Relaxed surfaces of Au5Be10Rh7 (Amm2)

Miller indices refer to the conventional cell with roughly a = 4.0 Å, b = 4.0 Å, c = 32.3 Å. A slab's termination, or an adsorbate's site, needn't be the most stable one. Unless it was free, the lattice is the bulk crystal's, which may come from another functional.

A (001) slab (Au5Be10Rh7), relaxed in RPBE with the first 10 atoms held:
22
Lattice="4.0527 0 0 0 4.0532 0 0 0 28.4937" pbc="T T F"
Be 2.026 0 11.395
Be 0 2.027 11.388
Rh 0 0 12.787
Rh 2.026 2.027 12.795
Be 2.026 0 13.942
Be 0 2.027 13.94
Au 0 0 15.635
Au 2.026 2.027 15.646
Be 2.026 0 17.327
Be 0 2.027 17.326
Au 0 0 7.167
Au 2.026 2.027 7.178
Be 2.026 0 8.79
Be 0 2.027 8.789
Rh 0 0 10.031
Rh 2.026 2.027 10.037
Rh 0 0 18.474
Rh 2.026 2.027 18.49
Be 2.026 0 19.881
Be 0 2.027 19.88
Rh 0 0 21.188
Au 2.026 2.027 21.324

A (001) slab with H added as an adsorbate (Au10Be20HRh14), relaxed in RPBE with the first 32 atoms held:
45
Lattice="4.0527 4.0532 0 -4.0527 4.0532 0 0 0 28.4937" pbc="T T F"
Au 0 0 5.917
Au -2.026 2.027 5.928
Au 2.026 2.027 5.928
Au 0 4.053 5.917
Be 0 2.027 7.539
Be -2.026 4.053 7.54
Be 2.026 4.053 7.54
Be 0 6.08 7.539
Rh 0 0 8.781
Rh -2.026 2.027 8.787
Rh 2.026 2.027 8.787
Rh 0 4.053 8.781
Be 0 2.027 10.138
Be -2.026 4.053 10.145
Be 2.026 4.053 10.145
Be 0 6.08 10.138
Rh 0 0 11.537
Rh -2.026 2.027 11.545
Rh 2.026 2.027 11.545
Rh 0 4.053 11.537
Be 0 2.027 12.69
Be -2.026 4.053 12.692
Be 2.026 4.053 12.692
Be 0 6.08 12.69
Au 0 0 14.385
Au -2.026 2.027 14.396
Au 2.026 2.027 14.396
Au 0 4.053 14.385
Be 0 2.027 16.076
Be -2.026 4.053 16.077
Be 2.026 4.053 16.077
Be 0 6.08 16.076
Rh 0 0 17.24
Rh 0 4.053 17.188
Rh -2.026 2.027 17.251
Rh 2.026 2.027 17.251
Be 0 2.063 18.638
Be -1.99 4.053 18.638
Be 1.989 4.053 18.638
Be 0 6.043 18.638
Rh 0 0 19.944
Rh -0.003 4.053 19.986
Au 2.025 2.028 20.105
Au 2.025 6.078 20.105
H -0.007 4.053 21.591

A (001) slab with H added as an adsorbate (Au10Be20HRh14), relaxed in RPBE with the first 32 atoms held:
45
Lattice="4.0527 4.0532 0 -4.0527 4.0532 0 0 0 28.4937" pbc="T T F"
Au 0 0 5.917
Au -2.026 2.027 5.928
Au 2.026 2.027 5.928
Au 0 4.053 5.917
Be 0 2.027 7.539
Be -2.026 4.053 7.54
Be 2.026 4.053 7.54
Be 0 6.08 7.539
Rh 0 0 8.781
Rh -2.026 2.027 8.787
Rh 2.026 2.027 8.787
Rh 0 4.053 8.781
Be 0 2.027 10.138
Be -2.026 4.053 10.145
Be 2.026 4.053 10.145
Be 0 6.08 10.138
Rh 0 0 11.537
Rh -2.026 2.027 11.545
Rh 2.026 2.027 11.545
Rh 0 4.053 11.537
Be 0 2.027 12.69
Be -2.026 4.053 12.692
Be 2.026 4.053 12.692
Be 0 6.08 12.69
Au 0 0 14.385
Au -2.026 2.027 14.396
Au 2.026 2.027 14.396
Au 0 4.053 14.385
Be 0 2.027 16.076
Be -2.026 4.053 16.077
Be 2.026 4.053 16.077
Be 0 6.08 16.076
Rh 0.001 0.001 17.221
Rh -2.026 2.027 17.243
Rh 2.023 2.024 17.24
Rh 0 4.053 17.218
Be -0.006 2.064 18.631
Be -1.989 4.048 18.63
Be 2.041 4.037 18.614
Be -0.018 6.096 18.614
Rh 0.004 4.058 19.941
Rh 4.036 4.039 19.99
Au 1.997 1.998 20.114
Au 2.02 6.076 20.079
H 3.092 3.093 21.102

A (001) slab with H added as an adsorbate (Au10Be20HRh14), relaxed in RPBE with the first 32 atoms held:
45
Lattice="4.0527 4.0532 0 -4.0527 4.0532 0 0 0 28.4937" pbc="T T F"
Au 0 0 5.917
Au -2.026 2.027 5.928
Au 2.026 2.027 5.928
Au 0 4.053 5.917
Be 0 2.027 7.539
Be -2.026 4.053 7.54
Be 2.026 4.053 7.54
Be 0 6.08 7.539
Rh 0 0 8.781
Rh -2.026 2.027 8.787
Rh 2.026 2.027 8.787
Rh 0 4.053 8.781
Be 0 2.027 10.138
Be -2.026 4.053 10.145
Be 2.026 4.053 10.145
Be 0 6.08 10.138
Rh 0 0 11.537
Rh -2.026 2.027 11.545
Rh 2.026 2.027 11.545
Rh 0 4.053 11.537
Be 0 2.027 12.69
Be -2.026 4.053 12.692
Be 2.026 4.053 12.692
Be 0 6.08 12.69
Au 0 0 14.385
Au -2.026 2.027 14.396
Au 2.026 2.027 14.396
Au 0 4.053 14.385
Be 0 2.027 16.076
Be -2.026 4.053 16.077
Be 2.026 4.053 16.077
Be 0 6.08 16.076
Rh -2.024 2.027 17.241
Rh 2.024 2.027 17.241
Rh 0 4.057 17.232
Rh 0 8.102 17.232
Be 0 2.027 18.525
Be -2.026 4.053 18.645
Be 2.026 4.053 18.645
Be 0 6.08 18.559
Rh 0 0.248 19.997
Rh 0 3.805 19.997
Au -1.781 6.08 20.105
Au 1.781 6.08 20.105
H 0 2.027 20.478
